Relaxed structures from a DFT study of an O vacancy holding one H in amorphous In-Zn oxide (In:Zn = 2:1)

They can include metastable forms and reference structures, such as a clean host or a free molecule. Learned potentials proposed many of the starting structures, and made any amorphous part.

A periodic cell (HIn48O95Zn24, charge +1), relaxed in r2SCAN:
168
Lattice="13.0018 0 0 0 13.0018 0 0 0 13.0018" pbc="T T T"
O 6.834 0.036 0.034
O 6.744 5.303 0.13
O 3.879 3.946 0.231
In 8.796 4.835 0.33
O 4.611 7.373 0.254
Zn 12.456 3.841 0.673
H 3.767 1.425 0.805
Zn 2.534 2.676 0.752
O 7.763 2.971 0.984
In 5.708 3.463 1.111
O 2.218 6.136 1.069
Zn 0.308 6.655 1.228
O 9.85 12.277 1.154
Zn 5.918 6.494 1.415
In 2.917 8.207 1.378
In 10.848 1.113 1.727
O 10.787 3.2 1.662
O 12.144 10.595 1.719
O 0.087 0.747 1.797
O 4.671 9.459 1.828
Zn 10.081 10.373 1.775
In 7.837 12.37 1.809
Zn 4.652 11.399 2
O 12.778 5.1 2.124
O 9.171 5.246 2.389
O 1.002 8.104 2.487
O 5.07 4.967 2.581
O 10.416 8.563 2.598
O 8.788 1.086 2.719
O 5.545 2.065 2.671
O 2.385 3.031 2.71
O 3.311 12.558 2.664
In 2.956 5.144 2.766
In 8.587 3.141 2.908
Zn 12.586 12.198 2.923
O 6.871 7.164 2.983
O 6.288 11.715 2.955
Zn 0.708 1.952 3.247
O 3.604 7.269 3.188
In 12.341 9.137 3.191
In 11.213 4.572 3.328
In 9.067 7.168 3.354
In 3.685 1.458 3.49
O 9.065 11.195 3.496
In 5.22 8.576 3.659
O 11.398 0.569 3.853
O 0.399 10.883 4.063
In 2.373 11.695 4.285
In 9.409 0.019 4.426
O 12.764 3.278 4.394
In 6.068 5.401 4.361
In 1.949 7.865 4.443
O 3.118 9.7 4.375
O 1.718 0.77 4.515
Zn 6.264 2.182 4.542
O 9.995 3.197 4.48
O 7.416 3.851 4.528
O 10.414 5.989 4.734
O 2.321 5.67 4.771
O 8.728 8.358 5.013
In 6.439 11.685 5.036
O 12.855 8.31 5.081
O 7.34 0.657 5.216
Zn 9.386 10.126 5.152
O 4.525 1.932 5.316
O 5.499 7.169 5.329
O 5.82 9.661 5.373
O 4.403 12.03 5.65
In 11.464 2.139 5.665
In 0.947 4.443 5.659
Zn 11.424 7.143 5.938
O 11.046 10.91 5.903
In 9.187 4.461 6.007
In 0.031 10.28 6.104
O 5.173 4.689 6.183
O 9.873 0.883 6.266
In 7.145 8.128 6.261
In 3.852 10.073 6.328
O 8.047 11.089 6.3
O 1.758 11.51 6.428
In 3.958 6.326 6.539
O 2.709 8.042 6.498
In 1.471 0.691 6.597
Zn 4.496 0.679 6.73
O 1.594 2.848 6.699
O 12.97 5.95 6.758
O 7.963 6.025 6.868
O 11.014 3.808 6.964
O 12.437 0.84 7.207
In 7.933 1.085 7.213
In 10.808 12.325 7.393
O 8.037 3.233 7.528
O 10.571 7.699 7.549
O 0.243 9.199 7.844
In 6.378 4.8 7.891
In 1.144 7.337 7.851
O 6.016 0.437 7.981
O 2.599 5.445 7.983
O 2.979 0.989 8.06
O 7.646 8.683 8.206
Zn 7.976 10.825 8.201
O 4.621 10.201 8.263
In 2.713 3.278 8.379
In 12.046 4.945 8.425
O 5.159 6.958 8.396
O 8.949 12.586 8.391
In 8.948 6.916 8.673
O 4.901 3.478 8.801
O 11.383 11.078 8.95
Zn 12.467 1.864 9
In 11.516 8.869 9.033
Zn 5.409 11.841 9.105
O 0.41 3.577 9.227
Zn 3.081 9.722 9.359
In 8.94 3.641 9.548
O 10.264 5.293 9.463
O 2.362 7.971 9.494
In 5.956 8.803 9.514
In 5.731 1.781 9.635
O 7.548 5.353 9.606
O 12.665 6.775 9.586
O 10.633 2.161 9.675
In 3.594 6.262 9.673
Zn 9.474 0.627 9.886
O 6.915 10.845 9.872
O 7.775 1.865 9.969
O 2.163 11.278 10.002
In 2.53 0.529 10.106
O 0.403 0.562 10.134
In 0.046 11.44 10.093
O 9.951 8.043 10.261
O 4.65 0.112 10.43
O 2.748 2.702 10.437
O 12.836 9.379 10.704
O 4.38 9.435 10.948
Zn 0.997 3.977 11.103
O 4.788 5.397 11.053
In 1.032 7.629 11.138
O 2.042 5.743 11.177
O 6.89 7.935 11.235
Zn 4.266 3.543 11.299
Zn 6.623 5.976 11.271
In 11.119 6.33 11.256
O 8.976 12.846 11.515
Zn 11.014 2.791 11.562
O 9.138 3.456 11.738
Zn 7.51 11.561 11.654
O 12.023 4.474 11.826
O 5.717 2.284 11.871
In 8.828 8.585 12.021
In 2.838 10.848 12.004
O 12.506 11.729 12.126
In 7.871 1.734 12.188
O 2.362 12.946 12.201
Zn 10.556 12.093 12.351
In 4.732 0.415 12.615
In 0.371 0.656 12.62
O 11.315 1.206 12.6
Zn 3.501 5.804 12.614
O 9.491 6.617 12.551
O 12.517 7.443 12.645
In 5.565 9.226 12.725
O 10.278 9.921 12.72
O 0.903 2.775 12.783
O 1.811 9.192 12.769
In 12.384 9.663 12.808
O 7.476 10.056 12.917
O 4.597 11.337 12.992

A periodic cell (HIn48O95Zn24, charge +1), relaxed in HSE06:
168
Lattice="13.0018 0 0 0 13.0018 0 0 0 13.0018" pbc="T T T"
O 6.834 0.049 0.04
O 4.571 11.343 0.001
O 6.73 5.301 0.119
O 3.893 3.927 0.232
In 8.768 4.856 0.317
O 4.614 7.38 0.26
Zn 12.443 3.843 0.666
H 3.774 1.389 0.791
Zn 2.523 2.681 0.752
O 7.743 2.987 0.99
In 5.698 3.465 1.141
O 2.237 6.133 1.098
Zn 0.326 6.666 1.234
O 9.833 12.298 1.176
Zn 5.919 6.484 1.417
In 2.928 8.204 1.389
In 10.857 1.121 1.736
O 10.786 3.191 1.694
O 12.14 10.581 1.702
O 0.09 0.751 1.795
O 4.676 9.453 1.839
Zn 10.073 10.378 1.785
In 7.828 12.434 1.822
Zn 4.65 11.395 2.016
O 12.755 5.109 2.103
O 9.185 5.263 2.365
O 1.024 8.107 2.494
O 5.061 4.966 2.602
O 10.434 8.572 2.624
O 8.784 1.121 2.73
O 5.519 2.053 2.659
O 2.394 3.021 2.708
O 3.314 12.543 2.719
In 2.951 5.139 2.782
In 8.619 3.176 2.89
Zn 12.585 12.194 2.904
O 6.884 7.152 2.985
O 6.3 11.742 2.95
O 3.618 7.28 3.205
In 12.367 9.14 3.177
Zn 0.71 1.949 3.267
In 11.233 4.575 3.333
In 9.092 7.168 3.349
In 3.679 1.449 3.504
O 9.063 11.219 3.506
In 5.251 8.539 3.639
O 11.395 0.577 3.833
O 0.387 10.885 4.053
In 2.35 11.696 4.32
In 9.42 0.036 4.409
O 12.765 3.285 4.422
In 6.062 5.391 4.376
O 3.075 9.705 4.419
O 1.725 0.783 4.537
Zn 6.279 2.155 4.509
O 9.998 3.223 4.485
O 7.41 3.85 4.495
In 1.961 7.85 4.454
O 2.259 5.667 4.719
O 10.432 5.991 4.72
O 8.746 8.355 4.999
In 6.445 11.674 5.021
O 12.869 8.315 5.066
Zn 9.388 10.138 5.147
O 7.351 0.634 5.214
O 4.548 1.91 5.309
O 5.541 7.16 5.347
O 5.829 9.643 5.323
In 11.449 2.164 5.677
In 0.959 4.444 5.679
O 4.425 12.003 5.672
Zn 11.445 7.145 5.937
O 11.054 10.912 5.914
In 9.207 4.475 6.004
In 0.028 10.274 6.096
O 9.882 0.876 6.246
O 5.178 4.714 6.209
In 7.178 8.144 6.243
In 3.9 10.048 6.308
O 8.016 11.049 6.298
O 1.698 11.553 6.425
O 2.727 8.01 6.503
In 1.457 0.71 6.608
In 4.038 6.378 6.632
Zn 4.505 0.663 6.731
O 1.622 2.866 6.718
O 12.99 5.943 6.783
O 7.982 5.997 6.865
O 11.012 3.83 6.965
O 12.427 0.874 7.199
In 7.941 1.067 7.193
In 10.834 12.335 7.382
O 8.059 3.204 7.517
O 10.578 7.679 7.556
O 0.23 9.165 7.814
In 6.43 4.709 7.865
In 1.158 7.332 7.851
O 6.037 0.426 7.984
O 2.643 5.441 8.004
O 2.976 0.978 8.054
O 7.641 8.653 8.193
O 4.608 10.189 8.248
Zn 7.983 10.829 8.198
In 2.779 3.275 8.361
In 12.035 4.961 8.436
O 8.975 12.592 8.366
O 5.12 7.02 8.454
In 8.949 6.909 8.667
O 4.942 3.43 8.776
O 11.42 11.075 8.917
Zn 12.461 1.879 9.01
In 11.523 8.86 9.024
Zn 5.396 11.825 9.103
O 0.374 3.597 9.237
Zn 3.083 9.722 9.367
O 10.254 5.294 9.467
O 2.336 7.976 9.504
In 5.961 8.805 9.51
In 5.742 1.746 9.637
In 8.946 3.638 9.557
O 7.542 5.325 9.578
O 12.652 6.782 9.607
O 10.618 2.165 9.685
In 3.569 6.282 9.705
Zn 9.444 0.632 9.88
O 6.918 10.843 9.853
O 7.774 1.878 9.976
O 2.149 11.27 10.019
In 2.518 0.533 10.102
O 0.403 0.555 10.114
In 0.041 11.446 10.103
O 9.948 8.047 10.248
O 4.633 0.102 10.424
O 2.756 2.703 10.401
O 12.818 9.388 10.708
O 4.394 9.456 10.941
O 4.764 5.382 11.044
Zn 0.98 3.995 11.093
In 1.018 7.65 11.149
O 2.03 5.771 11.203
Zn 6.598 5.969 11.243
O 6.888 7.917 11.206
Zn 4.266 3.527 11.302
In 11.117 6.336 11.255
O 8.963 12.862 11.518
Zn 10.994 2.794 11.566
Zn 7.517 11.554 11.656
O 5.712 2.257 11.838
O 9.118 3.458 11.752
O 11.999 4.483 11.832
In 8.812 8.572 11.996
In 2.824 10.855 12.011
O 12.478 11.736 12.118
In 7.85 1.75 12.187
O 2.329 12.942 12.188
Zn 10.537 12.12 12.373
O 9.482 6.617 12.528
In 4.74 0.405 12.604
In 0.362 0.655 12.626
O 11.32 1.219 12.62
Zn 3.501 5.794 12.628
O 12.512 7.462 12.651
In 5.543 9.226 12.715
O 10.238 9.916 12.726
O 0.897 2.772 12.769
O 1.843 9.182 12.766
In 12.328 9.668 12.788
O 7.448 10.023 12.872

A periodic cell (In48O96Zn24), relaxed in r2SCAN:
168
Lattice="13.0018 0 0 0 13.0018 0 0 0 13.0018" pbc="T T T"
O 6.875 0.041 0.05
O 3.902 4.059 0.147
O 6.729 5.266 0.119
O 4.631 11.379 0.099
In 8.779 4.819 0.274
O 4.595 7.468 0.289
Zn 2.632 2.76 0.749
Zn 12.609 3.868 0.713
O 7.749 2.957 0.95
O 2.206 6.252 1.005
In 5.666 3.447 1.172
Zn 0.292 6.695 1.243
O 9.847 12.144 1.29
O 4.305 1.692 1.355
Zn 5.928 6.477 1.369
In 2.91 8.307 1.419
Zn 10.081 10.206 1.635
O 11.052 3.144 1.685
O 12.146 10.533 1.706
O 0.081 0.713 1.809
In 10.8 1.109 1.767
In 7.814 12.357 1.841
O 4.726 9.525 1.948
Zn 4.587 11.435 2.132
O 12.905 5.13 2.198
O 9.374 5.209 2.226
O 4.949 5.056 2.545
O 7.02 7.517 2.538
O 0.958 8.134 2.508
O 8.766 1.138 2.713
O 2.237 3.116 2.713
In 2.839 5.226 2.716
O 10.29 8.611 2.731
O 3.052 12.398 2.664
Zn 12.561 12.155 2.88
In 8.427 3.27 3.004
O 6.069 12.384 3.042
Zn 0.541 1.989 3.234
O 3.531 7.338 3.199
In 12.262 9.103 3.232
In 3.363 1.369 3.315
O 6.358 2.95 3.276
In 11.223 4.552 3.286
In 8.918 6.982 3.409
In 5.374 8.305 3.583
O 8.529 11.247 3.706
O 11.344 0.501 3.834
Zn 6.13 1.22 4.039
O 0.274 10.863 4.098
In 9.373 0.028 4.428
In 5.874 4.728 4.433
O 7.892 5.022 4.389
In 2.236 11.674 4.398
O 1.57 0.791 4.503
O 9.907 3.191 4.499
O 12.691 3.28 4.456
In 1.913 7.896 4.476
O 2.962 9.733 4.492
O 10.559 6.008 4.7
O 2.334 5.675 4.781
O 4.493 1.655 4.994
In 6.581 11.459 5.013
O 8.67 8.23 5.059
O 12.854 8.32 5.125
O 5.592 6.833 5.177
Zn 9.324 9.997 5.205
O 7.376 0.49 5.311
O 5.836 9.443 5.306
In 0.927 4.461 5.636
In 11.367 2.206 5.734
O 4.527 11.875 5.708
O 10.952 10.899 5.887
In 9.233 4.65 5.989
Zn 11.453 7.151 5.962
In 12.956 10.303 6.138
O 9.849 0.884 6.285
O 5.099 4.446 6.341
In 7.104 7.901 6.321
In 3.974 9.93 6.306
In 3.993 6.233 6.445
O 8.028 10.886 6.422
O 2.798 7.981 6.51
O 1.591 11.648 6.481
Zn 4.492 0.606 6.619
In 1.417 0.777 6.61
O 1.657 2.899 6.672
O 0.007 5.961 6.781
O 10.973 3.886 7.005
O 7.998 6.037 7.085
O 12.387 0.916 7.243
In 7.915 1.121 7.244
In 10.783 12.334 7.388
O 8.034 3.256 7.527
O 10.608 7.689 7.583
In 1.21 7.343 7.844
O 0.294 9.195 7.838
O 5.981 0.476 7.957
O 3.018 1.028 8.021
In 6.398 4.81 7.995
O 2.628 5.45 7.965
O 5.224 6.892 8.294
O 7.623 8.631 8.264
O 4.656 10.162 8.284
Zn 8.001 10.772 8.283
In 2.764 3.299 8.369
In 12.073 4.984 8.448
O 8.944 12.586 8.412
In 8.981 6.942 8.771
O 11.466 11.088 8.902
Zn 12.485 1.884 9.043
O 4.927 3.517 8.952
In 11.579 8.862 9.048
Zn 5.431 11.848 9.065
O 0.427 3.595 9.219
Zn 3.12 9.776 9.418
In 8.989 3.633 9.538
O 10.309 5.303 9.52
O 2.419 8.01 9.496
In 3.639 6.292 9.614
O 12.704 6.805 9.597
In 5.982 8.839 9.581
In 5.748 1.75 9.654
O 10.662 2.153 9.722
O 7.595 5.32 9.711
Zn 9.494 0.615 9.911
O 6.929 10.874 9.919
O 7.805 1.85 9.965
In 2.588 0.583 10.114
O 2.205 11.335 10.071
In 0.084 11.479 10.1
O 0.461 0.592 10.168
O 10.005 8.083 10.287
O 4.67 0.072 10.434
O 2.765 2.743 10.43
O 12.909 9.409 10.695
O 4.82 5.522 11.039
O 4.428 9.504 11.011
Zn 1.06 3.977 11.092
O 2.076 5.76 11.128
In 1.077 7.633 11.131
Zn 4.337 3.628 11.246
Zn 6.664 6.008 11.303
In 11.163 6.322 11.292
O 6.915 7.975 11.295
Zn 11.056 2.783 11.63
O 9.027 12.847 11.559
O 9.189 3.439 11.731
Zn 7.538 11.588 11.681
O 5.708 2.259 11.822
O 12.087 4.469 11.861
In 8.852 8.592 12.04
In 2.904 10.934 12.059
O 12.582 11.758 12.147
In 7.877 1.751 12.189
O 2.497 0.089 12.278
Zn 10.596 12.11 12.434
O 9.488 6.616 12.51
O 11.312 1.156 12.639
Zn 3.524 5.903 12.587
O 12.55 7.466 12.633
O 10.352 9.921 12.645
In 4.769 0.455 12.685
In 0.414 0.685 12.667
O 0.986 2.769 12.785
O 1.83 9.288 12.802
In 5.609 9.282 12.836
In 12.488 9.69 12.802
O 7.535 10.105 12.981

A periodic cell (HIn48O95Zn24, charge -1), relaxed in r2SCAN:
168
Lattice="13.0018 0 0 0 13.0018 0 0 0 13.0018" pbc="T T T"
O 6.761 5.295 0.123
O 3.864 3.971 0.211
In 8.803 4.77 0.274
O 4.642 7.402 0.315
Zn 2.541 2.672 0.703
Zn 12.483 3.776 0.652
H 3.754 1.434 0.856
O 7.691 2.922 0.963
In 5.672 3.473 1.099
O 2.256 6.164 1.081
Zn 0.34 6.613 1.264
O 9.566 12.123 1.289
Zn 6.069 6.561 1.388
In 2.92 8.232 1.423
O 10.844 3.072 1.603
In 10.757 0.994 1.722
Zn 10.006 10.308 1.666
O 12.089 10.563 1.695
O 0.076 0.741 1.768
O 4.662 9.563 1.881
In 7.471 12.406 1.923
Zn 4.912 11.485 2
O 12.857 4.996 2.065
O 9.187 5.148 2.301
O 0.969 8.089 2.5
O 10.314 8.654 2.51
O 5.439 1.992 2.587
O 5.17 5.012 2.595
O 8.707 1.077 2.687
O 2.34 3.081 2.671
In 3.032 5.166 2.75
O 7.032 7.582 2.663
O 3.422 12.439 2.692
In 8.539 3.135 2.904
Zn 12.644 12.159 2.887
Zn 0.633 1.996 3.191
In 11.206 4.582 3.224
O 3.612 7.3 3.191
In 12.262 9.071 3.198
In 3.563 1.433 3.376
In 9.092 7.143 3.375
In 5.344 8.48 3.59
O 11.292 0.392 3.72
O 8.403 11.262 3.76
O 0.463 10.841 3.987
O 10.976 6.37 4.219
In 2.44 11.657 4.347
In 9.341 0.014 4.398
O 1.66 0.756 4.383
O 12.699 3.247 4.412
In 6.143 5.178 4.447
Zn 6.108 1.935 4.486
O 9.966 3.34 4.475
O 7.279 3.433 4.528
In 1.95 7.885 4.457
O 3.136 9.673 4.453
O 2.353 5.67 4.748
O 8.056 5.947 4.825
O 12.898 8.394 5.106
In 6.582 11.534 5.051
O 7.27 0.542 5.197
O 9.12 8.369 5.164
O 4.362 1.768 5.255
O 5.527 7.064 5.258
O 6.012 9.53 5.299
Zn 9.351 10.197 5.304
In 0.893 4.507 5.573
O 4.503 11.87 5.657
In 11.337 2.323 5.773
Zn 11.328 7.221 5.87
O 11.072 11.006 5.863
In 8.874 4.399 6.04
In 7.424 7.691 6.136
In 0.052 10.339 6.064
O 9.85 0.913 6.212
O 5.201 4.588 6.268
In 4.093 9.861 6.307
O 8.126 11.241 6.438
O 1.638 11.694 6.399
In 1.418 0.818 6.481
In 3.997 6.253 6.504
O 2.788 7.988 6.499
O 1.593 2.935 6.624
Zn 4.438 0.555 6.706
O 12.991 5.978 6.732
O 10.786 3.96 7.007
In 7.909 0.95 7.191
O 12.395 0.988 7.193
O 7.96 5.931 7.399
In 10.865 12.396 7.381
O 7.965 3.076 7.529
O 10.692 7.455 7.656
In 1.197 7.34 7.827
O 0.287 9.213 7.799
O 5.982 0.403 7.944
O 2.909 1.023 7.997
O 2.626 5.505 8.023
O 7.763 8.713 8.013
In 6.27 4.742 8.073
O 5.21 6.847 8.349
O 4.666 10.138 8.274
Zn 8.06 10.77 8.251
In 2.623 3.346 8.364
In 11.895 5.131 8.374
O 9.048 12.579 8.421
O 4.751 3.419 8.87
In 8.942 7.007 8.917
O 11.477 11.089 8.906
Zn 12.487 1.925 9.021
In 11.613 8.84 9.002
O 0.301 3.687 9.139
Zn 5.436 11.808 9.057
In 6.128 8.679 9.36
In 8.958 3.522 9.518
O 2.34 8.05 9.492
In 5.758 1.778 9.595
O 10.168 5.291 9.609
O 12.698 6.778 9.62
Zn 3.276 9.738 9.616
O 10.652 2.101 9.717
In 3.626 6.413 9.703
O 6.926 10.796 9.836
Zn 9.494 0.568 9.946
O 7.277 4.669 9.872
In 2.536 0.566 10.031
O 7.779 1.725 9.977
O 0.381 0.541 10.131
O 2.259 11.284 10.118
In 0.137 11.404 10.058
O 4.642 0.11 10.342
O 10.167 8.092 10.331
O 2.61 2.759 10.417
O 7.459 7.511 10.59
O 12.859 9.384 10.714
O 4.633 8.908 10.807
Zn 0.964 4.01 11.033
O 4.75 5.452 11.072
Zn 4.215 3.58 11.207
O 2.038 5.765 11.185
Zn 6.638 5.842 11.25
In 1.062 7.642 11.155
In 11.184 6.284 11.302
O 8.882 12.799 11.533
Zn 11.001 2.657 11.626
Zn 7.419 11.512 11.618
O 5.627 2.291 11.819
O 9.171 3.317 11.782
O 12.009 4.379 11.815
In 8.864 8.504 11.953
O 2.444 0.226 12.169
In 7.768 1.702 12.163
In 2.369 11.1 12.285
O 0.214 11.573 12.252
In 4.648 0.416 12.531
Zn 10.32 12.015 12.467
In 0.376 0.685 12.614
O 11.257 0.891 12.569
Zn 3.519 5.846 12.62
O 9.556 6.595 12.592
O 7.369 9.816 12.64
O 10.308 10.021 12.566
O 0.891 2.752 12.746
O 12.538 7.429 12.676
In 5.352 9.319 12.745
O 1.869 9.121 12.775
In 12.392 9.627 12.814
O 4.37 11.279 12.888
O 6.703 12.973 12.89

A periodic cell (HIn48O95Zn24, charge -1), relaxed in HSE06:
168
Lattice="13.0018 0 0 0 13.0018 0 0 0 13.0018" pbc="T T T"
O 6.761 5.303 0.11
O 3.881 3.962 0.215
In 8.785 4.787 0.273
O 4.641 7.418 0.311
Zn 2.539 2.679 0.71
Zn 12.477 3.778 0.653
H 3.773 1.408 0.835
O 7.662 2.938 0.965
In 5.66 3.478 1.139
O 2.278 6.161 1.114
Zn 0.358 6.623 1.268
O 9.555 12.102 1.306
Zn 6.066 6.561 1.373
In 2.935 8.231 1.435
O 10.853 3.057 1.626
In 10.752 0.993 1.715
Zn 10.024 10.28 1.66
O 12.105 10.54 1.664
O 0.087 0.742 1.77
O 4.666 9.56 1.886
In 7.463 12.403 1.92
Zn 4.881 11.492 2.013
O 12.822 5.016 2.055
O 9.2 5.145 2.29
O 0.995 8.095 2.504
O 5.403 2 2.592
O 5.164 5.024 2.614
O 10.35 8.647 2.552
O 8.701 1.091 2.658
O 2.348 3.078 2.675
O 7.049 7.553 2.659
O 3.404 12.448 2.74
In 3.038 5.168 2.772
In 8.555 3.143 2.889
Zn 12.623 12.149 2.856
Zn 0.63 1.993 3.209
In 11.205 4.577 3.231
O 3.634 7.326 3.215
In 12.299 9.085 3.187
In 3.555 1.435 3.408
In 9.11 7.14 3.4
In 5.389 8.468 3.569
O 11.266 0.36 3.677
O 8.393 11.293 3.781
O 0.427 10.849 3.989
O 10.943 6.325 4.269
In 9.325 0.045 4.371
O 1.657 0.776 4.418
O 12.696 3.25 4.442
In 6.159 5.198 4.447
In 2.391 11.676 4.369
Zn 6.107 1.952 4.476
O 9.962 3.335 4.478
O 7.277 3.452 4.484
In 1.966 7.88 4.465
O 3.05 9.705 4.508
O 2.32 5.67 4.719
O 8.069 5.936 4.838
In 6.573 11.559 5.05
O 9.049 8.398 5.135
O 12.916 8.385 5.088
O 7.27 0.561 5.194
O 5.972 9.571 5.237
O 4.368 1.791 5.264
O 5.565 7.084 5.275
Zn 9.325 10.219 5.308
In 0.908 4.499 5.586
O 4.502 11.887 5.673
In 11.321 2.347 5.797
Zn 11.402 7.19 5.888
O 11.067 10.979 5.89
In 8.886 4.401 6.039
In 0.04 10.32 6.063
O 9.862 0.902 6.186
In 7.443 7.665 6.153
O 5.225 4.621 6.266
In 4.108 9.877 6.281
O 8.086 11.254 6.448
O 1.568 11.721 6.399
In 1.395 0.83 6.503
In 4.049 6.283 6.544
O 2.807 7.959 6.499
O 1.598 2.943 6.649
Zn 4.444 0.571 6.71
O 0.01 5.959 6.759
O 10.789 3.984 7.005
In 7.923 0.941 7.175
O 12.377 1.009 7.193
O 7.973 5.923 7.41
In 10.879 12.396 7.366
O 7.992 3.067 7.518
O 10.693 7.48 7.649
In 1.223 7.326 7.825
O 0.289 9.17 7.773
O 6.001 0.405 7.945
O 2.897 1.017 7.998
O 2.656 5.492 8.026
O 7.753 8.702 8.01
In 6.292 4.718 8.066
Zn 8.062 10.771 8.25
O 4.66 10.124 8.25
In 2.668 3.334 8.353
In 11.902 5.12 8.394
O 5.214 6.839 8.375
O 9.076 12.592 8.403
O 4.78 3.387 8.836
In 8.963 7.015 8.906
O 11.52 11.085 8.877
Zn 12.475 1.924 9.036
In 11.632 8.832 8.997
Zn 5.429 11.799 9.04
O 0.28 3.687 9.155
In 6.135 8.677 9.362
In 8.957 3.525 9.53
O 2.344 8.029 9.496
In 5.763 1.756 9.595
O 10.168 5.294 9.606
O 12.694 6.771 9.632
Zn 3.278 9.725 9.598
O 10.638 2.112 9.732
In 3.619 6.396 9.707
O 6.924 10.799 9.822
Zn 9.469 0.576 9.944
O 7.273 4.649 9.862
In 2.53 0.57 10.032
O 7.775 1.737 9.987
O 0.388 0.534 10.118
O 2.255 11.27 10.116
In 0.143 11.409 10.056
O 4.626 0.101 10.326
O 10.175 8.098 10.32
O 2.623 2.764 10.394
O 7.473 7.502 10.565
O 12.869 9.385 10.705
O 4.654 8.934 10.799
Zn 0.96 4.012 11.03
O 4.741 5.446 11.067
Zn 4.222 3.572 11.217
O 2.039 5.778 11.201
Zn 6.634 5.836 11.228
In 1.062 7.644 11.154
In 11.186 6.284 11.301
O 8.88 12.802 11.535
Zn 10.981 2.658 11.639
Zn 7.417 11.51 11.614
O 5.617 2.266 11.781
O 9.152 3.319 11.804
O 11.996 4.383 11.823
In 8.861 8.493 11.93
O 2.431 0.214 12.157
In 7.741 1.715 12.164
O 0.213 11.568 12.239
In 2.361 11.092 12.268
In 4.645 0.404 12.512
Zn 10.295 12.013 12.487
In 0.379 0.677 12.631
O 11.267 0.888 12.586
Zn 3.522 5.843 12.631
O 9.554 6.594 12.571
O 7.355 9.789 12.606
O 10.298 10.004 12.567
O 0.888 2.743 12.743
O 12.547 7.438 12.67
In 5.337 9.334 12.742
O 1.898 9.114 12.772
In 12.38 9.624 12.785
O 4.348 11.278 12.892
O 6.695 12.98 12.873
